Relaxed structures from a DFT study of interstitial O in a stack of monoclinic HfO2(010) between Pt(111) electrodes

They can include metastable forms and reference structures, such as a clean host or a free molecule. Learned potentials proposed many of the starting structures, and made any amorphous part.

A periodic cell (Hf56O113Pt80), relaxed in r2SCAN:
249
Lattice="10.9768 0 0 3.1423 9.7328 0 -0.1696 0.1661 30.4492" pbc="T T T"
Pt 6.212 4.586 0.035
Pt 11.812 4.756 0.003
Pt 7.847 7.202 0.05
Pt 6.614 9.653 0.032
Pt 7.524 2.19 0.083
Pt 10.265 2.304 0.056
Pt 9.028 4.791 0.07
Pt 5.094 7.117 0.128
Pt 10.518 7.226 0.061
Pt 3.77 9.646 0.106
Pt 9.307 9.615 0.083
Pt 13.28 7.162 0.211
Pt 11.968 9.57 0.153
Pt 0.703 1.505 2.315
Pt 3.45 1.468 2.282
Pt 2.162 3.909 2.259
Pt 4.902 3.86 2.272
Pt 7.671 3.869 2.341
Pt 10.411 3.909 2.338
Pt 3.682 6.297 2.327
Pt 6.421 6.293 2.311
Pt 5.138 8.801 2.313
Pt 6.16 1.444 2.403
Pt 9.154 6.319 2.398
Pt 11.891 6.347 2.419
Pt 7.888 8.756 2.408
Pt 8.93 1.459 2.455
Pt 10.611 8.768 2.485
Pt 13.367 8.771 2.453
Pt 3.545 3.019 4.541
Pt 2.08 0.601 4.607
Pt 6.3 3.01 4.605
Pt 11.786 3.038 4.619
Pt 5.035 5.449 4.555
Pt 2.305 5.46 4.61
Pt 7.785 5.474 4.61
Pt 3.763 7.893 4.648
Pt 6.494 7.896 4.59
Pt 4.817 0.584 4.666
Pt 10.324 0.611 4.703
Pt 9.05 3.051 4.677
Pt 10.531 5.473 4.687
Pt 9.272 7.91 4.698
Pt 12.024 7.908 4.744
Pt 7.584 0.609 4.77
Pt 3.669 4.618 6.809
Pt 6.46 4.623 6.796
Pt 5.158 7.046 6.835
Pt 2.189 2.15 6.885
Pt 4.917 2.152 6.859
Pt 11.891 4.619 6.92
Pt 7.943 7.027 6.894
Pt 6.597 9.415 6.915
Pt 3.844 9.454 6.927
Pt 7.733 2.226 6.988
Pt 10.431 2.187 6.976
Pt 9.176 4.611 6.984
Pt 2.428 7.045 7.015
Pt 10.646 7.065 7.002
Pt 9.339 9.478 7.021
Pt 12.098 9.481 7.069
Pt 5.11 3.835 8.991
Pt 3.544 1.233 9.143
Pt 6.351 1.435 9.142
Pt 2.361 3.806 9.072
Pt 6.524 6.204 9.098
Pt 0.726 1.237 9.159
Pt 3.799 6.273 9.239
Pt 12.042 6.222 9.288
Pt 7.916 8.474 9.282
Pt 5.175 8.592 9.311
Pt 10.689 8.659 9.327
Pt 10.597 3.789 9.44
Pt 7.905 3.935 9.369
Pt 9.045 1.372 9.482
Pt 9.383 6.201 9.5
Pt 13.428 8.624 9.486
O 3.562 0.928 11.149
O 6.34 1.812 11.099
O 2.425 3.692 11.072
O 0.862 1.2 11.164
O 4.359 6.029 11.196
O 7.56 4.385 11.397
O 7.788 8.03 11.377
O 10.317 8.89 11.373
Hf 11.577 3.045 11.824
Hf 6.341 6.185 11.842
Hf 5.325 0.311 12.002
Hf 12.371 8.844 11.964
Hf 9.585 7.032 12.242
Hf 7.912 2.55 12.257
Hf 5.216 9.69 12.271
Hf 3.491 4.667 12.468
O 11.682 7.178 12.727
O 9.926 2.488 12.832
O 5.492 4.797 13.026
O 5.454 7.762 13.216
O 3.094 9.067 13.152
O 8.544 0.471 13.332
O 3.763 0.152 13.399
O 1.474 4.138 13.361
O 7.794 6.507 13.373
O 1.399 1.452 13.536
O 6.215 1.64 13.458
O 10.077 5.463 13.469
O 3.852 3.031 13.598
O 9.255 8.632 13.604
O 3.01 6.109 13.735
O 7.764 3.544 13.947
Hf 10.389 1.07 14.39
Hf 11.953 5.876 14.421
Hf 7.303 8.275 14.548
Hf 5.707 3.425 14.562
Hf 3.859 7.589 14.819
Hf 2.323 2.715 14.94
Hf 8.582 5.134 14.931
Hf 7.004 0.316 14.971
O 12.783 7.509 15.403
O 11.199 2.566 15.52
O 6.521 5.064 15.513
O 8.202 9.777 15.701
O 8.889 0.865 15.88
O 5.738 8.12 15.861
O 3.422 9.403 15.87
O 4.195 3.239 16.024
O 1.846 4.503 15.962
O 10.49 5.676 15.954
O 8.148 6.93 16.017
O 6.549 2.066 16.08
O 2.633 1.298 16.322
O 4.126 6.259 16.346
O 10.491 8.583 16.323
O 8.862 3.809 16.458
Hf 12.491 8.78 17.003
Hf 10.897 3.888 17.068
Hf 6.189 6.327 17.074
Hf 4.671 1.483 17.163
Hf 3.378 4.656 17.453
Hf 9.671 7.089 17.501
Hf 4.945 9.537 17.459
Hf 8.051 2.288 17.585
O 5.421 4.695 17.947
O 11.72 7.213 18.076
O 10.08 2.391 18.204
O 6.961 9.682 18.182
O 3.063 8.95 18.441
O 8.525 0.424 18.546
O 1.468 4.062 18.494
O 7.76 6.498 18.516
O 5.407 7.784 18.517
O 6.198 1.68 18.596
O 3.823 2.898 18.631
O 10.129 5.312 18.62
O 1.497 1.16 18.915
O 7.7 3.694 19.006
O 3.04 5.967 18.956
O 9.343 8.437 18.963
Hf 10.471 0.956 19.626
Hf 12.012 5.883 19.604
Hf 7.292 8.277 19.637
Hf 5.75 3.807 19.794
Hf 6.975 0.265 20.06
Hf 2.336 2.657 20.065
Hf 3.947 7.392 20.082
Hf 8.63 5.103 20.169
O 5.43 5.819 20.176
O 12.787 7.436 20.65
O 8.113 9.802 20.748
O 11.36 2.426 20.774
O 8.912 0.78 21.061
O 10.493 5.703 21.141
O 5.8 8.183 21.126
O 4.214 3.304 21.18
O 1.847 4.466 21.166
O 8.113 6.881 21.179
O 3.441 9.317 21.159
O 6.535 1.944 21.281
O 9.15 3.54 21.363
O 6.967 4.525 21.365
O 2.694 1.298 21.544
O 10.453 8.619 21.582
O 3.927 6.441 21.913
Hf 6.111 6.241 22.108
Hf 4.675 1.452 22.229
Hf 10.977 3.842 22.172
Hf 12.505 8.743 22.167
Hf 8.111 2.269 22.605
Hf 4.979 9.492 22.607
Hf 3.319 4.667 22.686
Hf 9.668 7.119 22.662
O 10.131 2.384 23.36
O 5.291 4.866 23.43
O 11.708 7.22 23.354
O 7.051 9.655 23.366
O 8.51 0.458 23.705
O 1.458 4.045 23.733
O 10.089 5.271 23.702
O 7.77 6.578 23.727
O 3.042 8.881 23.675
O 3.806 2.847 23.753
O 5.447 7.739 23.757
O 6.168 1.614 23.896
O 7.69 3.645 24.014
O 1.522 1.102 24.139
O 2.964 5.919 24.281
O 9.443 8.382 24.329
Hf 10.441 0.968 24.737
Hf 5.667 3.441 24.784
Hf 11.946 5.826 24.777
Hf 7.355 8.341 24.817
Hf 8.514 5.143 25.11
Hf 3.925 7.475 25.118
Hf 2.316 2.65 25.273
Hf 7.048 0.267 25.358
O 6.591 4.878 25.942
O 11.286 2.372 25.986
O 8.185 9.8 26.056
O 8.937 0.668 26.16
O 4.212 3.094 26.235
O 10.354 5.647 26.194
O 12.837 7.145 26.207
O 5.782 8.096 26.209
O 3.434 9.163 26.233
O 8.921 3.55 26.344
O 1.728 4.377 26.412
O 8.094 6.874 26.606
O 4.259 6.041 26.651
O 2.61 1.303 26.79
O 6.569 1.995 26.758
O 10.604 8.518 27.107
Hf 10.698 3.749 27.311
Hf 4.58 1.473 27.433
Hf 6.191 6.29 27.385
Hf 12.668 8.915 27.415
Hf 4.988 9.397 27.722
Hf 2.601 5.659 27.755
Hf 9.801 6.817 27.856
Hf 7.729 3.216 27.962
O 8.883 4.993 28.424
O 11.473 5.401 28.406
O 9.644 2.485 28.511
O 6.262 4.587 28.463
O 6.888 9.612 28.494
O 5.075 7.512 28.594
O 3.215 9.841 28.564
O 13.138 7.386 28.661
Pt 4.662 2.402 30.17
Pt 3.353 4.806 30.223
Pt 1.934 2.488 30.365

A periodic cell (Hf56O113Pt80, net moment 28.4 μB), relaxed in HSE06:
249
Lattice="10.9768 0 0 3.1423 9.7328 0 -0.1696 0.1661 30.4492" pbc="T T T"
Pt 2.177 2.315 0.045
Pt 6.293 4.598 0.026
Pt 11.878 4.762 0.01
Pt 10.316 2.302 0.074
Pt 9.097 4.776 0.074
Pt 5.15 7.118 0.119
Pt 7.911 7.184 0.056
Pt 10.572 7.214 0.067
Pt 3.805 9.632 0.114
Pt 6.667 9.639 0.059
Pt 9.36 9.592 0.12
Pt 7.582 2.182 0.152
Pt 2.354 7.166 0.206
Pt 12.019 9.566 0.159
Pt 0.73 1.481 2.338
Pt 3.487 1.451 2.332
Pt 2.203 3.909 2.285
Pt 4.952 3.86 2.304
Pt 3.726 6.303 2.332
Pt 6.466 6.276 2.318
Pt 5.166 8.782 2.325
Pt 6.203 1.414 2.448
Pt 7.717 3.858 2.38
Pt 10.452 3.877 2.361
Pt 9.194 6.298 2.399
Pt 11.93 6.33 2.421
Pt 7.924 8.731 2.421
Pt 8.961 1.438 2.49
Pt 10.652 8.735 2.484
Pt 13.395 8.755 2.465
Pt 2.074 0.595 4.613
Pt 3.554 3.031 4.575
Pt 6.301 3.011 4.628
Pt 11.791 3.034 4.636
Pt 2.316 5.45 4.614
Pt 5.041 5.463 4.566
Pt 7.784 5.473 4.619
Pt 6.497 7.903 4.586
Pt 4.799 0.598 4.661
Pt 10.334 0.615 4.713
Pt 9.049 3.035 4.699
Pt 10.531 5.465 4.66
Pt 3.755 7.894 4.663
Pt 9.282 7.914 4.709
Pt 12.024 7.907 4.723
Pt 7.57 0.603 4.791
Pt 3.646 4.627 6.828
Pt 6.425 4.632 6.808
Pt 5.143 7.063 6.83
Pt 2.161 2.168 6.88
Pt 4.904 2.165 6.871
Pt 11.869 4.637 6.91
Pt 7.91 7.037 6.878
Pt 6.577 9.442 6.901
Pt 3.818 9.475 6.922
Pt 10.399 2.204 6.987
Pt 7.712 2.254 7.003
Pt 9.156 4.635 6.961
Pt 2.411 7.052 7.011
Pt 10.63 7.08 6.982
Pt 9.3 9.484 7.027
Pt 12.063 9.494 7.054
Pt 5.09 3.831 9.017
Pt 3.53 1.237 9.147
Pt 6.33 1.43 9.149
Pt 2.352 3.812 9.086
Pt 6.511 6.214 9.094
Pt 0.723 1.245 9.164
Pt 3.803 6.266 9.242
Pt 12.025 6.237 9.259
Pt 7.917 8.489 9.283
Pt 5.167 8.597 9.28
Pt 10.67 8.665 9.335
Pt 10.578 3.797 9.397
Pt 7.875 3.932 9.364
Pt 9.352 6.2 9.44
Pt 13.418 8.629 9.441
Pt 9.032 1.368 9.462
O 3.539 0.933 11.13
O 0.839 1.209 11.144
O 6.344 1.792 11.085
O 2.386 3.723 11.063
O 4.343 6.032 11.183
O 7.777 8.028 11.343
O 10.307 8.876 11.342
O 7.532 4.385 11.362
Hf 11.555 3.05 11.805
Hf 6.324 6.175 11.823
Hf 12.354 8.846 11.931
Hf 5.301 0.309 11.975
Hf 7.895 2.555 12.236
Hf 9.567 7.035 12.217
Hf 5.193 9.699 12.25
Hf 3.472 4.674 12.459
O 11.656 7.189 12.71
O 9.907 2.496 12.824
O 5.468 4.822 13.041
O 3.08 9.079 13.122
O 5.436 7.778 13.224
O 8.528 0.475 13.296
O 3.744 0.147 13.371
O 6.196 1.648 13.442
O 1.457 4.141 13.352
O 10.053 5.475 13.445
O 7.768 6.511 13.36
O 1.387 1.466 13.512
O 3.837 3.053 13.613
O 9.226 8.636 13.572
O 2.984 6.118 13.713
O 7.726 3.565 13.918
Hf 10.385 1.066 14.363
Hf 11.932 5.881 14.398
Hf 7.276 8.277 14.528
Hf 5.693 3.431 14.56
Hf 3.845 7.58 14.812
Hf 6.985 0.318 14.932
Hf 2.306 2.721 14.939
Hf 8.562 5.132 14.92
O 12.775 7.515 15.372
O 11.207 2.55 15.504
O 6.517 5.01 15.602
O 8.179 9.772 15.674
O 8.878 0.845 15.843
O 3.421 9.391 15.845
O 10.455 5.667 15.916
O 5.729 8.107 15.881
O 1.832 4.505 15.953
O 8.117 6.923 16.004
O 6.526 2.039 16.075
O 4.198 3.258 16.051
O 2.626 1.29 16.32
O 4.131 6.237 16.334
O 10.462 8.602 16.296
O 8.879 3.769 16.403
Hf 10.894 3.884 17.04
Hf 12.473 8.771 16.979
Hf 4.638 1.466 17.128
Hf 6.165 6.345 17.095
Hf 8.071 2.262 17.544
Hf 3.347 4.677 17.487
Hf 9.653 7.11 17.461
Hf 4.925 9.519 17.474
O 11.681 7.161 17.937
O 10.088 2.373 18.165
O 5.362 4.845 18.188
O 6.946 9.669 18.175
O 3.049 8.983 18.398
O 8.503 0.428 18.543
O 1.462 4.073 18.468
O 7.736 6.524 18.535
O 6.158 1.705 18.617
O 3.804 2.894 18.603
O 10.111 5.319 18.574
O 5.382 7.756 18.595
O 1.48 1.156 18.917
O 7.733 3.637 18.949
O 2.962 6.046 18.919
O 9.353 8.436 18.969
Hf 10.44 0.959 19.631
Hf 11.959 5.921 19.564
Hf 7.305 8.315 19.64
Hf 5.724 3.556 19.727
Hf 7.012 0.225 20.112
Hf 2.303 2.648 20.073
Hf 8.638 5.083 20.109
Hf 3.778 7.446 20.149
O 12.556 7.69 20.34
O 11.305 2.475 20.749
O 8.137 9.802 20.767
O 4.662 5.719 20.9
O 6.827 4.758 20.967
O 8.909 0.783 21.093
O 4.183 3.187 21.112
O 1.833 4.485 21.109
O 10.492 5.704 21.125
O 5.773 8.083 21.134
O 3.45 9.378 21.135
O 8.152 6.896 21.197
O 6.538 1.986 21.288
O 2.668 1.245 21.525
O 9.033 3.624 21.465
O 10.457 8.638 21.656
Hf 6.29 6.324 22.137
O 3.063 6.973 22.069
Hf 10.948 3.859 22.189
Hf 12.58 8.59 22.18
Hf 4.639 1.468 22.251
Hf 3.416 4.97 22.431
Hf 4.957 9.487 22.632
Hf 8.132 2.165 22.659
Hf 9.691 7.123 22.706
O 5.323 4.968 23.321
O 10.117 2.37 23.362
O 11.686 7.201 23.416
O 7.023 9.652 23.386
O 3.828 2.93 23.673
O 1.409 4.047 23.722
O 10.078 5.276 23.724
O 7.792 6.597 23.745
O 5.433 7.707 23.732
O 3.079 8.938 23.724
O 8.531 0.422 23.778
O 6.188 1.628 23.916
O 7.665 3.681 23.956
O 1.535 1.129 24.12
O 3.024 5.836 24.313
O 9.433 8.392 24.366
Hf 5.641 3.517 24.678
Hf 10.455 0.971 24.764
Hf 11.982 5.771 24.793
Hf 7.373 8.361 24.844
Hf 8.512 5.109 25.131
Hf 3.924 7.443 25.126
Hf 2.353 2.691 25.197
Hf 7.074 0.256 25.417
O 6.552 4.938 25.861
O 11.308 2.394 25.973
O 8.198 9.798 26.085
O 8.967 0.664 26.213
O 4.268 3.084 26.171
O 10.377 5.61 26.217
O 12.88 7.115 26.223
O 5.798 8.075 26.203
O 3.453 9.147 26.248
O 8.897 3.542 26.382
O 1.759 4.361 26.431
O 8.115 6.836 26.647
O 2.639 1.315 26.74
O 4.269 6.049 26.708
O 6.613 1.918 26.885
O 10.644 8.482 27.108
Hf 10.721 3.738 27.313
Hf 4.598 1.5 27.422
Hf 6.203 6.259 27.402
Hf 12.712 8.898 27.434
Hf 5.031 9.411 27.7
Hf 2.613 5.646 27.783
Hf 9.828 6.79 27.872
Hf 7.785 3.146 28.046
O 11.515 5.358 28.442
O 9.721 2.466 28.548
O 6.326 4.548 28.465
O 8.946 4.955 28.472
O 6.884 9.712 28.54
O 5.183 7.548 28.614
O 3.277 9.812 28.587
O 2.187 7.372 28.684
Pt 4.729 2.402 30.294
Pt 3.425 4.822 30.277

A periodic cell (Hf56O113Pt80, net moment 28.9 μB), relaxed in HSE06:
249
Lattice="10.9768 0 0 3.1423 9.7328 0 -0.1696 0.1661 30.4492" pbc="T T T"
Pt 2.187 2.305 0.025
Pt 6.302 4.595 0.015
Pt 11.891 4.76 0.008
Pt 7.926 7.175 0.01
Pt 6.684 9.632 0.044
Pt 7.591 2.174 0.139
Pt 10.325 2.301 0.07
Pt 9.108 4.773 0.07
Pt 5.166 7.119 0.119
Pt 10.589 7.216 0.065
Pt 3.815 9.632 0.117
Pt 9.372 9.587 0.102
Pt 12.03 9.563 0.14
Pt 2.371 7.168 0.199
Pt 3.498 1.445 2.313
Pt 0.741 1.481 2.339
Pt 2.208 3.905 2.272
Pt 4.957 3.856 2.287
Pt 3.733 6.297 2.329
Pt 6.478 6.276 2.307
Pt 5.173 8.782 2.323
Pt 6.208 1.411 2.436
Pt 7.72 3.852 2.374
Pt 10.456 3.873 2.362
Pt 9.203 6.294 2.391
Pt 11.937 6.327 2.417
Pt 7.934 8.725 2.404
Pt 8.968 1.435 2.487
Pt 10.664 8.738 2.479
Pt 13.405 8.753 2.463
Pt 2.08 0.592 4.613
Pt 4.803 0.595 4.65
Pt 3.561 3.029 4.558
Pt 6.307 3.007 4.619
Pt 11.795 3.03 4.63
Pt 2.325 5.446 4.606
Pt 5.048 5.458 4.562
Pt 7.792 5.473 4.611
Pt 6.504 7.899 4.577
Pt 10.34 0.611 4.718
Pt 9.053 3.031 4.702
Pt 10.538 5.463 4.662
Pt 3.764 7.892 4.667
Pt 9.289 7.913 4.697
Pt 12.032 7.905 4.716
Pt 7.576 0.602 4.793
Pt 3.651 4.625 6.821
Pt 6.434 4.631 6.801
Pt 5.151 7.067 6.83
Pt 2.167 2.166 6.876
Pt 4.91 2.164 6.861
Pt 11.876 4.636 6.901
Pt 7.917 7.038 6.871
Pt 6.582 9.442 6.898
Pt 3.825 9.478 6.934
Pt 10.403 2.198 6.994
Pt 7.718 2.251 7.007
Pt 9.163 4.636 6.957
Pt 2.419 7.054 7.009
Pt 10.636 7.081 6.978
Pt 9.303 9.483 7.023
Pt 12.068 9.492 7.06
Pt 5.094 3.83 9.009
Pt 3.527 1.236 9.145
Pt 6.33 1.427 9.149
Pt 2.361 3.816 9.078
Pt 6.516 6.214 9.089
Pt 0.722 1.239 9.18
Pt 3.808 6.268 9.241
Pt 12.03 6.24 9.26
Pt 7.917 8.491 9.278
Pt 5.17 8.597 9.301
Pt 10.677 8.668 9.334
Pt 10.575 3.808 9.38
Pt 7.873 3.925 9.358
Pt 9.353 6.205 9.446
Pt 9.031 1.366 9.494
Pt 13.425 8.627 9.454
O 3.543 0.937 11.133
O 6.341 1.793 11.089
O 2.387 3.726 11.063
O 0.848 1.242 11.172
O 4.346 6.027 11.188
O 10.3 8.869 11.349
O 7.532 4.383 11.365
O 7.772 8.018 11.353
Hf 11.528 3.097 11.75
Hf 6.328 6.165 11.804
Hf 12.348 8.844 11.92
Hf 5.302 0.3 11.964
Hf 7.902 2.549 12.218
Hf 9.564 7.026 12.201
Hf 5.2 9.702 12.242
Hf 3.474 4.67 12.455
O 11.653 7.183 12.712
O 9.924 2.497 12.831
O 5.468 4.816 13.043
O 3.061 9.061 13.139
O 5.433 7.779 13.241
O 8.527 0.479 13.298
O 1.449 4.128 13.349
O 3.755 0.137 13.367
O 6.192 1.638 13.444
O 10.052 5.464 13.442
O 7.764 6.498 13.362
O 1.399 1.399 13.578
O 3.832 3.046 13.614
O 9.226 8.621 13.58
O 2.98 6.11 13.72
O 7.729 3.555 13.916
Hf 10.387 1.072 14.343
Hf 11.93 5.876 14.384
Hf 5.693 3.421 14.544
Hf 7.269 8.263 14.509
Hf 3.841 7.585 14.802
Hf 6.986 0.308 14.916
Hf 2.297 2.715 14.928
Hf 8.56 5.127 14.908
O 12.771 7.498 15.391
O 11.2 2.555 15.507
O 6.517 4.992 15.61
O 8.176 9.759 15.671
O 8.877 0.838 15.848
O 10.458 5.675 15.921
O 5.727 8.104 15.89
O 3.41 9.376 15.877
O 1.829 4.5 15.962
O 8.111 6.913 16.007
O 6.526 2.029 16.068
O 4.198 3.249 16.055
O 2.619 1.291 16.333
O 4.137 6.226 16.331
O 10.464 8.598 16.306
O 8.881 3.772 16.406
Hf 10.898 3.891 17.029
Hf 12.47 8.765 16.972
Hf 4.629 1.442 17.097
Hf 6.162 6.332 17.078
Hf 8.082 2.248 17.513
Hf 3.352 4.675 17.482
Hf 9.649 7.106 17.463
Hf 4.919 9.521 17.464
O 11.669 7.191 17.998
O 10.096 2.366 18.145
O 5.355 4.843 18.207
O 6.936 9.655 18.17
O 3.038 8.974 18.434
O 1.466 4.074 18.48
O 7.726 6.526 18.535
O 8.508 0.43 18.554
O 6.158 1.668 18.591
O 3.812 2.879 18.617
O 10.098 5.314 18.58
O 5.362 7.755 18.601
O 1.474 1.149 18.934
O 2.96 6.066 18.905
O 7.734 3.599 18.957
O 9.339 8.433 18.978
Hf 10.43 0.989 19.623
Hf 11.961 5.903 19.575
Hf 7.296 8.314 19.642
Hf 5.721 3.472 19.679
Hf 6.995 0.234 20.094
Hf 2.293 2.653 20.075
Hf 8.593 5.095 20.093
Hf 3.773 7.522 20.083
O 12.615 7.608 20.471
O 11.274 2.512 20.733
O 8.119 9.821 20.756
O 6.699 4.849 20.862
O 4.55 5.776 20.977
O 8.894 0.798 21.091
O 4.184 3.202 21.121
O 1.832 4.495 21.126
O 10.466 5.707 21.116
O 5.763 8.098 21.128
O 3.418 9.388 21.149
O 8.13 6.899 21.214
O 6.531 2.001 21.27
O 2.648 1.266 21.546
O 8.966 3.674 21.495
O 10.443 8.66 21.651
O 3.381 6.904 22.122
Hf 10.919 3.878 22.193
Hf 6.258 6.352 22.182
Hf 12.535 8.697 22.195
Hf 4.638 1.462 22.259
Hf 3.38 4.816 22.546
Hf 4.953 9.483 22.647
Hf 8.105 2.186 22.677
Hf 9.69 7.12 22.694
O 10.109 2.369 23.347
O 5.333 4.927 23.321
O 11.732 7.188 23.349
O 7.027 9.651 23.385
O 3.822 2.93 23.691
O 1.438 4.067 23.689
O 10.088 5.29 23.729
O 7.789 6.595 23.739
O 3.066 8.927 23.709
O 8.53 0.416 23.761
O 5.454 7.723 23.767
O 6.188 1.632 23.892
O 7.673 3.678 23.985
O 1.533 1.125 24.133
O 3.029 5.825 24.34
O 9.446 8.379 24.362
Hf 5.663 3.509 24.721
Hf 10.459 0.977 24.773
Hf 11.985 5.8 24.802
Hf 7.374 8.357 24.863
Hf 2.341 2.688 25.238
Hf 8.518 5.131 25.158
Hf 3.924 7.442 25.167
Hf 7.069 0.24 25.439
O 6.55 4.969 25.856
O 11.302 2.415 25.96
O 8.2 9.808 26.079
O 8.964 0.673 26.203
O 4.258 3.092 26.183
O 10.376 5.634 26.215
O 12.88 7.15 26.192
O 5.795 8.086 26.216
O 3.454 9.169 26.247
O 8.901 3.549 26.376
O 1.754 4.377 26.424
O 8.113 6.849 26.638
O 4.267 6.055 26.722
O 2.636 1.332 26.762
O 6.607 1.944 26.844
O 10.635 8.498 27.1
Hf 10.716 3.762 27.326
Hf 4.599 1.512 27.448
Hf 6.211 6.274 27.433
Hf 12.709 8.916 27.451
Hf 5.028 9.419 27.722
Hf 2.618 5.636 27.816
Hf 9.823 6.805 27.907
Hf 7.793 3.14 28.052
O 6.34 4.544 28.447
O 11.514 5.385 28.432
O 9.733 2.466 28.537
O 8.962 4.947 28.453
O 6.898 9.691 28.518
O 5.155 7.555 28.608
O 3.269 9.824 28.587
O 2.201 7.376 28.667
Pt 4.741 2.392 30.247
Pt 3.435 4.812 30.26
